Relaxed surfaces of Ni3Te2Ga (R3m)

Miller indices refer to the conventional cell with roughly a = 3.9 Å, c = 24.2 Å. A slab's termination, or an adsorbate's site, needn't be the most stable one. Unless it was free, the lattice is the bulk crystal's, which may come from another functional.

A (0001) slab (2 Ga, 6 Ni and 4 Te atoms), relaxed in r2SCAN+rVV10 with the first 4 atoms held:
12
Lattice="3.9339 0 0 -1.9669 3.4068 0 0 0 27.4812" pbc="T T F"
Ni 0 2.271 10.927
Te 0 0 12.127
Te 0 2.271 15.354
Ni 1.967 1.136 16.555
Te 0 0 7.128
Ni 0 2.271 8.327
Ni 0 0 9.622
Ga 1.967 1.136 9.632
Ga 0 0 17.84
Ni 0 2.271 17.857
Ni 1.967 1.136 19.154
Te 0 2.271 20.351
